Relaxed structures from a DFT study of these cases:
- Si2Cl6 adsorbed on a full inhibitor layer of aniline (bound by aniline → C6H6N* + ½ H2; 2.0 per nm²) on bare W(110)
- the reaction Si2Cl6 → Si(SiCl3)Cl2* + Cl* at a full inhibitor layer of aniline (bound by aniline → C6H6N* + ½ H2; 2.0 per nm²) on bare W(110)
- Si2Cl6 adsorbed on a full inhibitor layer of aniline (bound by aniline → C6H6N* + ½ H2; 2.0 per nm²), less one molecule per cell, on bare W(110)
- the reaction Si2Cl6 → Si(SiCl3)Cl2* + Cl* at a full inhibitor layer of aniline (bound by aniline → C6H6N* + ½ H2; 2.0 per nm²), less one molecule per cell, on bare W(110)

They can include metastable forms and reference structures, such as a clean host or a free molecule. Learned potentials proposed many of the starting structures, and made any amorphous part.

A slab (C18Cl6H18N3Si2W84), relaxed in r2SCAN+rVV10 with the first 42 atoms held:
131
Lattice="12.9382 0 0 -5.9863 11.47 0 0 0 27.5" pbc="T T F"
W 3.862 0.273 6
W 11.586 0.819 6
W 6.373 1.365 6
W 1.159 1.912 6
W 8.883 2.458 6
W 3.669 3.004 6
W -1.545 3.55 6
W 6.179 4.096 6
W 0.965 4.643 6
W 8.69 5.189 6
W 3.476 5.735 6
W -1.738 6.281 6
W 5.986 6.827 6
W 0.772 7.374 6
W 8.497 7.92 6
W 3.283 8.466 6
W -1.931 9.012 6
W 5.793 9.558 6
W 0.579 10.104 6
W -4.635 10.651 6
W 3.09 11.197 6
W 0 0 8.235
W 7.724 0.546 8.235
W 2.51 1.092 8.235
W 10.235 1.639 8.235
W 5.021 2.185 8.235
W -0.193 2.731 8.235
W 7.531 3.277 8.235
W 2.317 3.823 8.235
W 10.042 4.37 8.235
W 4.828 4.916 8.235
W -0.386 5.462 8.235
W 7.338 6.008 8.235
W 2.124 6.554 8.235
W -3.09 7.101 8.235
W 4.635 7.647 8.235
W -0.579 8.193 8.235
W 7.145 8.739 8.235
W 1.931 9.285 8.235
W -3.283 9.832 8.235
W 4.441 10.378 8.235
W -0.772 10.924 8.235
W 0.946 4.631 10.434
W 8.677 5.197 10.449
W -1.718 6.267 10.438
W 8.478 7.945 10.437
W 3.862 0.256 10.504
W 11.598 0.825 10.47
W 6.38 1.351 10.457
W 1.186 1.904 10.499
W 8.858 2.455 10.462
W 3.694 3.013 10.506
W -1.566 3.539 10.462
W 6.166 4.095 10.454
W 3.473 5.736 10.472
W 5.956 6.818 10.479
W 0.77 7.391 10.452
W 3.293 8.496 10.482
W -1.95 8.997 10.489
W 5.795 9.582 10.486
W 0.585 10.105 10.506
W -4.624 10.661 10.469
W 3.098 11.2 10.509
W 5.014 2.159 12.638
W 7.501 3.313 12.559
W -0.43 5.43 12.604
W 7.354 5.967 12.635
W 2.135 6.584 12.553
W -3.12 6.985 12.575
W 4.672 7.652 12.645
W 7.16 8.711 12.583
W -0.757 10.86 12.646
W 0.064 0.008 12.723
W 2.573 1.07 12.716
W 10.233 1.637 12.666
W -0.16 2.754 12.728
W 2.221 3.937 12.713
W 10.089 4.35 12.706
W -0.538 8.137 12.666
W 1.992 9.274 12.741
W 4.515 10.37 12.699
W 7.666 0.511 12.779
W 4.91 4.9 12.831
W -3.27 9.848 12.799
N 3.775 1.974 14.354
N 10.148 3.079 14.414
N -0.608 6.769 14.354
C 8.601 7.081 14.475
C 11.163 2.135 14.634
C 3.726 3.396 14.575
C 2.467 5.49 14.554
C 3.826 6.173 14.556
C -1.894 7.327 14.571
C -4.45 8.568 14.579
C 10.652 0.763 14.709
C -3.035 6.454 14.688
C 5.653 11.154 14.697
Cl 7.393 2.2 14.782
C 2.43 4.032 14.813
H 7.742 6.484 14.841
H 3.835 7.244 14.833
C 0.076 0.021 14.947
C 0.509 1.382 14.855
C -0.4 2.513 14.88
C -2.006 8.741 14.873
H 9.331 2.887 14.988
H 7.529 8.914 14.992
C -3.289 9.349 14.993
Si 1.392 10.904 15.046
H 4.149 1.425 15.126
C 4.917 4.063 15.051
C 4.944 5.452 15.109
H 10.012 5.477 15.148
H 1.686 6.007 15.114
H 0.064 7.012 15.077
H 5.339 10.175 15.062
H 1.526 1.563 15.186
H 9.764 0.638 15.319
Cl 1.654 8.737 15.377
H -1.17 9.218 15.358
H -5.25 10.782 15.418
H -0.197 3.37 15.512
H 5.72 3.478 15.467
H 1.789 3.645 15.6
H 5.764 5.984 15.572
H -3.388 10.211 15.641
Cl -0.513 11.291 16.036
Si 2.469 11.135 17.23
Cl 4.247 10.101 17.449
Cl 8.836 1.594 17.864
Cl 1.265 10.294 18.673

A slab (C18Cl6H18N3Si2W84), relaxed in r2SCAN+rVV10 with the first 42 atoms held:
131
Lattice="12.9382 0 0 -5.9863 11.47 0 0 0 27.5" pbc="T T F"
W 3.862 0.273 6
W 11.586 0.819 6
W 6.373 1.365 6
W 1.159 1.912 6
W 8.883 2.458 6
W 3.669 3.004 6
W -1.545 3.55 6
W 6.179 4.096 6
W 0.965 4.643 6
W 8.69 5.189 6
W 3.476 5.735 6
W -1.738 6.281 6
W 5.986 6.827 6
W 0.772 7.374 6
W 8.497 7.92 6
W 3.283 8.466 6
W -1.931 9.012 6
W 5.793 9.558 6
W 0.579 10.104 6
W -4.635 10.651 6
W 3.09 11.197 6
W 0 0 8.235
W 7.724 0.546 8.235
W 2.51 1.092 8.235
W 10.235 1.639 8.235
W 5.021 2.185 8.235
W -0.193 2.731 8.235
W 7.531 3.277 8.235
W 2.317 3.823 8.235
W 10.042 4.37 8.235
W 4.828 4.916 8.235
W -0.386 5.462 8.235
W 7.338 6.008 8.235
W 2.124 6.554 8.235
W -3.09 7.101 8.235
W 4.635 7.647 8.235
W -0.579 8.193 8.235
W 7.145 8.739 8.235
W 1.931 9.285 8.235
W -3.283 9.832 8.235
W 4.441 10.378 8.235
W -0.772 10.924 8.235
W 3.829 0.263 10.449
W 8.487 7.938 10.436
W 11.587 0.827 10.467
W 6.371 1.36 10.477
W 1.16 1.909 10.474
W 8.858 2.476 10.467
W 3.685 3.007 10.507
W -1.554 3.555 10.476
W 6.172 4.089 10.471
W 0.964 4.643 10.46
W 8.691 5.194 10.451
W 3.48 5.734 10.521
W -1.702 6.28 10.456
W 5.984 6.805 10.458
W 0.79 7.393 10.498
W 3.306 8.48 10.457
W -1.949 8.997 10.49
W 5.792 9.581 10.473
W 0.566 10.113 10.456
W -4.637 10.646 10.457
W 3.087 11.206 10.475
W 2.493 0.984 12.629
W 10.226 1.655 12.649
W 7.521 3.292 12.589
W 7.363 5.949 12.632
W -3.075 7.005 12.584
W 4.703 7.696 12.604
W 7.151 8.712 12.573
W -0.803 10.904 12.578
W 7.667 0.538 12.718
W 4.906 2.189 12.7
W -0.145 2.746 12.735
W 2.268 3.897 12.736
W 10.112 4.377 12.719
W -0.381 5.482 12.661
W 2.177 6.541 12.673
W 1.995 9.341 12.651
W 4.502 10.473 12.707
W -5.945 11.459 12.721
W 4.969 4.95 12.848
W -0.51 8.187 12.761
W -3.282 9.815 12.802
N 3.585 1.494 14.339
N 10.157 3.09 14.399
C 8.586 7.043 14.434
Cl 3.024 8.12 14.449
N -0.6 6.826 14.454
Si 0.658 10.359 14.483
C 11.127 2.104 14.621
C 3.62 2.872 14.619
C -1.909 7.357 14.64
C 8.419 8.522 14.558
C 10.581 0.734 14.729
C -3.036 6.433 14.666
C 5.561 11.115 14.746
Cl 7.581 1.927 14.792
C 4.963 3.362 14.811
C 2.72 5.123 14.773
H 7.729 6.419 14.779
C 0.447 1.313 14.901
C -0.434 2.459 14.891
C 2.46 3.683 14.864
H 4.016 0.886 15.048
H 9.325 2.919 14.957
H 7.442 8.83 14.965
C 6.947 11.437 14.958
C 4.097 5.592 15.051
C -2.122 8.722 15.064
C -3.396 9.305 15.05
H 1.46 1.454 15.245
H 5.669 2.645 15.2
C 5.164 4.718 15.175
H 10.017 5.477 15.168
H 0.048 7.069 15.2
H 5.233 10.162 15.169
H 9.683 0.604 15.323
H 1.945 5.708 15.264
H -5.341 10.713 15.418
H -0.242 3.302 15.547
H 1.683 3.342 15.53
H 4.237 6.564 15.49
H 6.092 5.022 15.636
H -1.346 9.245 15.597
H -3.533 10.194 15.654
Cl -1.359 11.381 16.825
Cl 2.999 9.978 16.908
Si 0.866 10.558 16.874
Cl 0.221 8.82 17.835
Cl 7.274 0.735 18.078

A slab (C12Cl6H12N2Si2W84), relaxed in r2SCAN+rVV10 with the first 42 atoms held:
118
Lattice="12.9382 0 0 -5.9863 11.47 0 0 0 25" pbc="T T F"
W 3.862 0.273 6
W 11.586 0.819 6
W 6.373 1.365 6
W 1.159 1.912 6
W 8.883 2.458 6
W 3.669 3.004 6
W -1.545 3.55 6
W 6.179 4.096 6
W 0.965 4.643 6
W 8.69 5.189 6
W 3.476 5.735 6
W -1.738 6.281 6
W 5.986 6.827 6
W 0.772 7.374 6
W 8.497 7.92 6
W 3.283 8.466 6
W -1.931 9.012 6
W 5.793 9.558 6
W 0.579 10.104 6
W -4.635 10.651 6
W 3.09 11.197 6
W 0 0 8.235
W 7.724 0.546 8.235
W 2.51 1.092 8.235
W 10.235 1.639 8.235
W 5.021 2.185 8.235
W -0.193 2.731 8.235
W 7.531 3.277 8.235
W 2.317 3.823 8.235
W 10.042 4.37 8.235
W 4.828 4.916 8.235
W -0.386 5.462 8.235
W 7.338 6.008 8.235
W 2.124 6.554 8.235
W -3.09 7.101 8.235
W 4.635 7.647 8.235
W -0.579 8.193 8.235
W 7.145 8.739 8.235
W 1.931 9.285 8.235
W -3.283 9.832 8.235
W 4.441 10.378 8.235
W -0.772 10.924 8.235
W 11.605 0.814 10.448
W 8.881 2.464 10.449
W -1.555 3.537 10.449
W 3.467 5.743 10.448
W 3.862 0.283 10.501
W 6.388 1.359 10.464
W 1.162 1.907 10.455
W 3.679 3.009 10.459
W 6.186 4.093 10.469
W 0.945 4.657 10.471
W 8.685 5.207 10.49
W -1.738 6.267 10.466
W 5.993 6.839 10.482
W 0.766 7.381 10.469
W 8.498 7.938 10.49
W 3.281 8.456 10.476
W -1.922 9.006 10.494
W 5.807 9.56 10.5
W 0.592 10.107 10.455
W -4.624 10.655 10.489
W 3.107 11.201 10.465
W 7.683 0.575 12.624
W 7.481 3.253 12.633
W 2.296 3.85 12.599
W 10.099 4.311 12.64
W 4.856 4.955 12.636
W -0.391 5.503 12.644
W -0.568 8.215 12.613
W 1.906 9.344 12.6
W 4.396 10.344 12.634
W -0.016 0.051 12.73
W 2.527 1.16 12.669
W 10.222 1.588 12.657
W 5.037 2.246 12.686
W -0.198 2.752 12.701
W 7.394 6.009 12.654
W 2.116 6.582 12.748
W 4.627 7.662 12.682
W 7.148 8.731 12.734
W -3.305 9.837 12.701
W -0.749 10.961 12.675
W -3.048 7.049 12.768
N 3.466 2.684 14.265
C 3.468 4.128 14.471
Cl -2.379 11.24 14.549
C 11.071 0.211 14.568
C 11.067 2.685 14.707
Cl 7.539 4.575 14.747
C 2.246 4.914 14.697
Si -3.751 8.386 14.7
C 10.311 1.452 14.81
N 10.3 3.872 14.845
C 4.72 4.714 14.81
C 4.841 6.137 14.785
C 3.647 6.967 14.766
C 12.503 0.162 14.886
C 0.244 1.418 14.879
C -0.429 2.705 14.878
Si -2.556 5.7 14.896
C 2.362 6.339 14.935
H 4.529 10.767 14.871
H 3.219 2.178 15.116
H 1.385 4.426 15.125
H 5.738 6.539 15.228
H 3.726 7.968 15.184
H 1.247 1.423 15.29
H 9.403 3.626 15.254
H 5.438 4.106 15.329
H 9.4 1.427 15.4
Cl -0.535 6.007 15.415
Cl 7.116 8.382 15.417
H -0.038 3.486 15.517
H 6.911 10.822 15.482
H 1.649 6.831 15.577
Cl -2.883 8.938 16.524
Cl 9.558 5.799 16.853

A slab (C12Cl6H12N2Si2W84), relaxed in r2SCAN+rVV10 with the first 42 atoms held:
118
Lattice="12.9382 0 0 -5.9863 11.47 0 0 0 25" pbc="T T F"
W 3.862 0.273 6
W 11.586 0.819 6
W 6.373 1.365 6
W 1.159 1.912 6
W 8.883 2.458 6
W 3.669 3.004 6
W -1.545 3.55 6
W 6.179 4.096 6
W 0.965 4.643 6
W 8.69 5.189 6
W 3.476 5.735 6
W -1.738 6.281 6
W 5.986 6.827 6
W 0.772 7.374 6
W 8.497 7.92 6
W 3.283 8.466 6
W -1.931 9.012 6
W 5.793 9.558 6
W 0.579 10.104 6
W -4.635 10.651 6
W 3.09 11.197 6
W 0 0 8.235
W 7.724 0.546 8.235
W 2.51 1.092 8.235
W 10.235 1.639 8.235
W 5.021 2.185 8.235
W -0.193 2.731 8.235
W 7.531 3.277 8.235
W 2.317 3.823 8.235
W 10.042 4.37 8.235
W 4.828 4.916 8.235
W -0.386 5.462 8.235
W 7.338 6.008 8.235
W 2.124 6.554 8.235
W -3.09 7.101 8.235
W 4.635 7.647 8.235
W -0.579 8.193 8.235
W 7.145 8.739 8.235
W 1.931 9.285 8.235
W -3.283 9.832 8.235
W 4.441 10.378 8.235
W -0.772 10.924 8.235
W 6.377 1.364 10.414
W 0.937 4.645 10.441
W 3.461 5.742 10.443
W 3.843 0.277 10.49
W 11.593 0.819 10.467
W 1.168 1.889 10.488
W 8.875 2.476 10.452
W 3.685 3.006 10.469
W -1.569 3.538 10.473
W 6.182 4.096 10.473
W 8.685 5.186 10.488
W -1.733 6.277 10.455
W 5.964 6.823 10.481
W 0.773 7.395 10.469
W 8.493 7.91 10.477
W 3.28 8.469 10.499
W -1.929 9.013 10.495
W 5.789 9.567 10.476
W 0.593 10.094 10.47
W -4.629 10.642 10.492
W 3.108 11.192 10.454
W 7.7 0.61 12.59
W 7.428 3.266 12.63
W 2.2 3.847 12.629
W -0.393 5.427 12.58
W -3.074 7.031 12.623
W 7.158 8.633 12.616
W -0.73 10.935 12.645
W 2.582 1.089 12.732
W 10.193 1.624 12.661
W 5.026 2.205 12.658
W -0.191 2.669 12.734
W 10.154 4.373 12.709
W 4.732 4.936 12.704
W 7.353 5.963 12.687
W 2.112 6.598 12.695
W 4.685 7.62 12.659
W -0.573 8.169 12.673
W 1.962 9.3 12.715
W -3.237 9.843 12.737
W 4.479 10.38 12.671
W -5.942 11.432 12.721
N 3.924 2.303 14.417
N 10.092 3.032 14.407
C 3.574 3.709 14.556
Cl -4.234 8.298 14.556
C 11.053 2.04 14.67
C 1.656 5.288 14.736
C 3.98 6.142 14.685
C 5.526 11.059 14.735
Si 0.735 11.373 14.696
C 10.534 0.677 14.759
C 0.415 1.245 14.84
C 2.151 3.923 14.775
Cl 7.657 4.641 14.78
C 4.52 4.781 14.84
C 2.539 6.411 14.849
Si -1.675 10.098 14.752
C -0.487 2.396 14.873
H 9.233 2.874 14.93
C 6.922 11.36 14.944
H 0.632 5.425 15.096
H 4.636 6.936 15.073
H 5.206 10.083 15.109
H 1.437 1.399 15.178
H 9.608 0.524 15.305
H 4.155 1.817 15.283
H 1.652 3.211 15.413
H 5.416 4.597 15.417
Cl -0.945 8.146 15.373
Cl 1.971 9.661 15.368
H -5.354 10.631 15.391
H -0.286 3.224 15.546
H 2.227 7.248 15.458
Cl 6.598 0.984 16.488
Cl -2.443 10.826 16.558

A slab (C12Cl6H12N2Si2W84), relaxed in r2SCAN+rVV10 with the first 42 atoms held:
118
Lattice="12.9382 0 0 -5.9863 11.47 0 0 0 25" pbc="T T F"
W 3.862 0.273 6
W 11.586 0.819 6
W 6.373 1.365 6
W 1.159 1.912 6
W 8.883 2.458 6
W 3.669 3.004 6
W -1.545 3.55 6
W 6.179 4.096 6
W 0.965 4.643 6
W 8.69 5.189 6
W 3.476 5.735 6
W -1.738 6.281 6
W 5.986 6.827 6
W 0.772 7.374 6
W 8.497 7.92 6
W 3.283 8.466 6
W -1.931 9.012 6
W 5.793 9.558 6
W 0.579 10.104 6
W -4.635 10.651 6
W 3.09 11.197 6
W 0 0 8.235
W 7.724 0.546 8.235
W 2.51 1.092 8.235
W 10.235 1.639 8.235
W 5.021 2.185 8.235
W -0.193 2.731 8.235
W 7.531 3.277 8.235
W 2.317 3.823 8.235
W 10.042 4.37 8.235
W 4.828 4.916 8.235
W -0.386 5.462 8.235
W 7.338 6.008 8.235
W 2.124 6.554 8.235
W -3.09 7.101 8.235
W 4.635 7.647 8.235
W -0.579 8.193 8.235
W 7.145 8.739 8.235
W 1.931 9.285 8.235
W -3.283 9.832 8.235
W 4.441 10.378 8.235
W -0.772 10.924 8.235
W 6.381 1.347 10.436
W 8.874 2.478 10.445
W 0.939 4.632 10.441
W 3.866 0.282 10.484
W 11.595 0.823 10.482
W 1.17 1.904 10.511
W 3.68 3.014 10.506
W -1.569 3.537 10.472
W 6.182 4.082 10.463
W 8.691 5.204 10.462
W 3.464 5.731 10.478
W -1.747 6.277 10.461
W 5.965 6.816 10.489
W 0.77 7.394 10.458
W 8.491 7.917 10.469
W 3.293 8.479 10.485
W -1.932 9.01 10.472
W 5.799 9.573 10.498
W 0.583 10.09 10.472
W -4.62 10.658 10.475
W 3.096 11.2 10.481
W 7.502 3.269 12.528
W 7.681 0.537 12.596
W -0.432 5.436 12.56
W 7.382 6 12.638
W 2.095 6.577 12.597
W -3.094 7.096 12.628
W 7.184 8.688 12.613
W -3.248 9.833 12.623
W -0.746 10.877 12.599
W 2.57 1.052 12.714
W 10.169 1.651 12.679
W 5.044 2.14 12.674
W 2.22 3.927 12.726
W 10.083 4.399 12.724
W 4.673 7.634 12.662
W -0.581 8.165 12.654
W 1.958 9.283 12.677
W 4.481 10.374 12.704
W -0.184 2.731 12.752
W 4.946 4.881 12.784
W -5.94 11.445 12.774
N 3.789 1.87 14.392
N 9.997 3.085 14.433
C 4.037 6.071 14.547
C 3.818 3.282 14.637
C 2.655 5.454 14.574
C 10.978 2.106 14.701
C 5.5 11.127 14.744
C 10.483 0.733 14.779
C 2.561 3.993 14.829
H 4.092 7.142 14.836
C 0.357 1.353 14.941
C -0.561 2.476 14.905
H 9.137 2.909 14.943
C 5.08 3.897 14.972
C 5.18 5.3 15.015
C 6.887 11.461 14.999
H 4.155 1.299 15.148
H 1.888 6.02 15.116
H 5.199 10.145 15.12
H 9.566 0.555 15.335
H 1.369 1.552 15.276
H 5.914 3.271 15.27
H 6.056 5.797 15.414
H -5.389 10.723 15.431
H -0.35 3.349 15.515
H 1.87 3.627 15.584
Cl -0.671 7.49 15.597
Cl 2.215 9.209 15.567
Cl -2.475 10.613 16.579
Si 0.564 8.695 16.702
Cl 6.384 0.814 16.765
Si -0.603 10.614 17.384
Cl 1.232 7.668 18.331
Cl -0.747 10.655 19.412

A slab (C12Cl6H12N2Si2W84), relaxed in r2SCAN+rVV10 with the first 42 atoms held:
118
Lattice="12.9382 0 0 -5.9863 11.47 0 0 0 25" pbc="T T F"
W 3.862 0.273 6
W 11.586 0.819 6
W 6.373 1.365 6
W 1.159 1.912 6
W 8.883 2.458 6
W 3.669 3.004 6
W -1.545 3.55 6
W 6.179 4.096 6
W 0.965 4.643 6
W 8.69 5.189 6
W 3.476 5.735 6
W -1.738 6.281 6
W 5.986 6.827 6
W 0.772 7.374 6
W 8.497 7.92 6
W 3.283 8.466 6
W -1.931 9.012 6
W 5.793 9.558 6
W 0.579 10.104 6
W -4.635 10.651 6
W 3.09 11.197 6
W 0 0 8.235
W 7.724 0.546 8.235
W 2.51 1.092 8.235
W 10.235 1.639 8.235
W 5.021 2.185 8.235
W -0.193 2.731 8.235
W 7.531 3.277 8.235
W 2.317 3.823 8.235
W 10.042 4.37 8.235
W 4.828 4.916 8.235
W -0.386 5.462 8.235
W 7.338 6.008 8.235
W 2.124 6.554 8.235
W -3.09 7.101 8.235
W 4.635 7.647 8.235
W -0.579 8.193 8.235
W 7.145 8.739 8.235
W 1.931 9.285 8.235
W -3.283 9.832 8.235
W 4.441 10.378 8.235
W -0.772 10.924 8.235
W 6.38 1.348 10.437
W 8.873 2.478 10.444
W 0.94 4.633 10.444
W 3.864 0.284 10.483
W 11.595 0.823 10.483
W 1.17 1.904 10.51
W 3.68 3.014 10.507
W -1.569 3.537 10.473
W 6.182 4.083 10.461
W 8.692 5.204 10.463
W 3.464 5.73 10.48
W -1.748 6.276 10.463
W 5.966 6.816 10.488
W 0.769 7.389 10.455
W 8.491 7.917 10.47
W 3.293 8.478 10.485
W -1.932 9.009 10.469
W 5.798 9.573 10.5
W 0.582 10.092 10.466
W -4.622 10.658 10.475
W 3.098 11.204 10.481
W 7.502 3.264 12.526
W 7.683 0.529 12.604
W -0.43 5.445 12.567
W 7.381 6 12.636
W 2.086 6.586 12.615
W -3.085 7.097 12.634
W -0.574 8.166 12.637
W 7.181 8.69 12.615
W 1.951 9.284 12.637
W -3.248 9.828 12.621
W -0.744 10.87 12.594
W 2.569 1.051 12.714
W 10.167 1.652 12.68
W 5.038 2.144 12.673
W 2.223 3.927 12.727
W 10.086 4.397 12.727
W 4.669 7.637 12.666
W 4.464 10.379 12.716
W -0.181 2.734 12.751
W 4.952 4.883 12.783
W -5.938 11.442 12.769
N 3.796 1.852 14.402
N 10.007 3.075 14.434
C 3.826 3.264 14.647
C 2.665 5.44 14.579
C 4.045 6.059 14.553
C 10.994 2.098 14.692
C 10.498 0.722 14.774
C 2.571 3.98 14.83
H 4.099 7.13 14.843
C 5.513 11.118 14.753
C 0.371 1.344 14.93
C -0.547 2.469 14.902
H 9.154 2.899 14.957
C 5.089 3.881 14.969
C 5.19 5.287 15.013
C 6.9 11.453 14.996
H 4.18 1.279 15.149
H 1.897 6.014 15.113
H 5.21 10.14 15.135
H 9.583 0.548 15.331
H 1.384 1.542 15.264
H 5.925 3.259 15.269
H 6.066 5.781 15.414
H -5.372 10.715 15.422
H -0.338 3.336 15.522
H 1.873 3.613 15.578
Cl -1.012 7.497 16.021
Cl 6.832 0.637 16.233
Cl 2.374 9.164 16.158
Cl -2.548 10.425 16.447
Si 0.987 10.28 17.149
Si -1.094 9.179 17.157
Cl -1.556 8.675 19.076
Cl 1.617 10.577 19.062

A slab (C12Cl6H12N2Si2W84), relaxed in r2SCAN+rVV10 with the first 42 atoms held:
118
Lattice="12.9382 0 0 -5.9863 11.47 0 0 0 25" pbc="T T F"
W 3.862 0.273 6
W 11.586 0.819 6
W 6.373 1.365 6
W 1.159 1.912 6
W 8.883 2.458 6
W 3.669 3.004 6
W -1.545 3.55 6
W 6.179 4.096 6
W 0.965 4.643 6
W 8.69 5.189 6
W 3.476 5.735 6
W -1.738 6.281 6
W 5.986 6.827 6
W 0.772 7.374 6
W 8.497 7.92 6
W 3.283 8.466 6
W -1.931 9.012 6
W 5.793 9.558 6
W 0.579 10.104 6
W -4.635 10.651 6
W 3.09 11.197 6
W 0 0 8.235
W 7.724 0.546 8.235
W 2.51 1.092 8.235
W 10.235 1.639 8.235
W 5.021 2.185 8.235
W -0.193 2.731 8.235
W 7.531 3.277 8.235
W 2.317 3.823 8.235
W 10.042 4.37 8.235
W 4.828 4.916 8.235
W -0.386 5.462 8.235
W 7.338 6.008 8.235
W 2.124 6.554 8.235
W -3.09 7.101 8.235
W 4.635 7.647 8.235
W -0.579 8.193 8.235
W 7.145 8.739 8.235
W 1.931 9.285 8.235
W -3.283 9.832 8.235
W 4.441 10.378 8.235
W -0.772 10.924 8.235
W 6.381 1.351 10.433
W 8.875 2.484 10.443
W 0.786 7.373 10.448
W 3.865 0.276 10.481
W 11.596 0.824 10.47
W 1.166 1.903 10.499
W 3.672 3.011 10.502
W -1.566 3.536 10.466
W 6.182 4.084 10.459
W 0.932 4.638 10.458
W 8.695 5.21 10.48
W 3.467 5.717 10.49
W -1.746 6.277 10.489
W 5.954 6.812 10.468
W 8.489 7.913 10.48
W 3.288 8.475 10.482
W -1.948 8.998 10.472
W 5.8 9.571 10.488
W 0.572 10.086 10.47
W -4.62 10.661 10.468
W 3.098 11.203 10.462
W 7.478 3.213 12.514
W 7.678 0.509 12.601
W -0.45 5.399 12.599
W 4.678 7.639 12.624
W 7.15 8.702 12.583
W 2.013 9.367 12.637
W -0.734 10.882 12.581
W 2.548 1.076 12.685
W 10.156 1.647 12.662
W 5.022 2.149 12.68
W -0.199 2.719 12.749
W 2.212 3.909 12.717
W 7.348 5.99 12.654
W 2.06 6.548 12.658
W -3.065 7.143 12.747
W -0.516 8.136 12.706
W -3.297 9.851 12.673
W 4.446 10.393 12.729
W -5.943 11.434 12.723
W 10.081 4.364 12.782
W 4.959 4.886 12.791
N 3.797 1.782 14.389
N 10.02 2.973 14.423
C 3.826 3.184 14.636
C 2.616 5.329 14.63
Cl 8.875 5.773 14.625
C 3.97 5.996 14.609
Cl 1.279 8.133 14.584
Si -2.038 8.52 14.585
C 10.502 0.623 14.722
C 11.018 2.004 14.651
C 5.523 11.031 14.732
C 2.564 3.871 14.82
C 0.384 1.258 14.906
C -0.533 2.385 14.899
H 3.995 7.054 14.922
H 9.182 2.82 14.979
C 5.075 3.828 14.964
C 5.132 5.239 15.038
C 6.904 11.374 14.962
H 4.144 1.188 15.138
H 5.226 10.052 15.119
H 1.852 5.816 15.229
H 9.594 0.463 15.298
H 1.394 1.443 15.253
H 5.917 3.224 15.285
H -5.364 10.633 15.372
H 1.867 3.468 15.549
H 5.986 5.743 15.466
Cl -2.924 10.378 15.487
H -0.339 3.224 15.559
Cl -0.748 5.728 16.409
Si -1.61 7.594 16.677
Cl -3.287 7.312 17.832
Cl -0.304 8.703 17.811

A slab (C12Cl6H12N2Si2W84), relaxed in r2SCAN+rVV10 with the first 42 atoms held:
118
Lattice="12.9382 0 0 -5.9863 11.47 0 0 0 25" pbc="T T F"
W 3.862 0.273 6
W 11.586 0.819 6
W 6.373 1.365 6
W 1.159 1.912 6
W 8.883 2.458 6
W 3.669 3.004 6
W -1.545 3.55 6
W 6.179 4.096 6
W 0.965 4.643 6
W 8.69 5.189 6
W 3.476 5.735 6
W -1.738 6.281 6
W 5.986 6.827 6
W 0.772 7.374 6
W 8.497 7.92 6
W 3.283 8.466 6
W -1.931 9.012 6
W 5.793 9.558 6
W 0.579 10.104 6
W -4.635 10.651 6
W 3.09 11.197 6
W 0 0 8.235
W 7.724 0.546 8.235
W 2.51 1.092 8.235
W 10.235 1.639 8.235
W 5.021 2.185 8.235
W -0.193 2.731 8.235
W 7.531 3.277 8.235
W 2.317 3.823 8.235
W 10.042 4.37 8.235
W 4.828 4.916 8.235
W -0.386 5.462 8.235
W 7.338 6.008 8.235
W 2.124 6.554 8.235
W -3.09 7.101 8.235
W 4.635 7.647 8.235
W -0.579 8.193 8.235
W 7.145 8.739 8.235
W 1.931 9.285 8.235
W -3.283 9.832 8.235
W 4.441 10.378 8.235
W -0.772 10.924 8.235
W 6.385 1.354 10.435
W 6.172 4.099 10.439
W -1.939 9.019 10.448
W 3.876 0.286 10.481
W 11.596 0.814 10.473
W 1.178 1.897 10.507
W 8.87 2.47 10.455
W 3.676 3.011 10.48
W -1.569 3.535 10.463
W 0.943 4.644 10.455
W 8.685 5.195 10.457
W 3.463 5.737 10.472
W -1.751 6.267 10.458
W 5.965 6.824 10.477
W 0.769 7.388 10.466
W 8.491 7.911 10.457
W 3.282 8.46 10.504
W 5.792 9.564 10.501
W 0.591 10.109 10.496
W -4.614 10.659 10.472
W 3.1 11.182 10.504
W 5.03 2.169 12.609
W 7.497 3.352 12.561
W -0.442 5.38 12.57
W 7.377 6.007 12.613
W -3.094 7.071 12.624
W -0.657 8.129 12.589
W 7.181 8.67 12.604
W -3.259 9.819 12.58
W 7.665 0.613 12.71
W 2.587 1.076 12.724
W 10.224 1.632 12.658
W -0.172 2.694 12.745
W 2.217 3.885 12.702
W 10.093 4.36 12.735
W 4.84 4.892 12.685
W 4.677 7.615 12.685
W 1.972 9.289 12.723
W 4.481 10.368 12.738
W -0.761 10.9 12.679
W 2.15 6.534 12.779
W -5.919 11.415 12.751
N 3.921 2.065 14.367
N 10.139 3.044 14.418
Cl 0.774 7.871 14.509
C 11.139 2.071 14.628
C 3.756 3.488 14.563
C 10.611 0.697 14.722
Si 1.414 10.669 14.683
C 5.608 11.077 14.723
C 0.493 1.267 14.843
Cl 7.241 2.287 14.769
C 2.383 3.862 14.839
C 2.092 5.279 14.827
C -0.409 2.421 14.885
C 4.824 4.42 14.894
C 4.525 5.811 14.901
C 3.146 6.279 14.89
H 9.315 2.877 14.993
C -5.942 11.383 14.966
H 5.286 10.109 15.109
H 1.515 1.428 15.174
H 4.293 1.538 15.156
H 9.729 0.587 15.348
H 5.768 4.066 15.275
H 1.146 5.53 15.293
H 5.276 6.481 15.309
Cl -0.827 10.664 15.256
H -5.286 10.65 15.415
H 1.821 3.224 15.506
H 2.96 7.167 15.482
H -0.202 3.246 15.559
Si 2.034 10.44 16.95
Cl 3.8 9.39 17.156
Cl 8.299 0.77 17.905
Cl 0.652 9.385 18.038
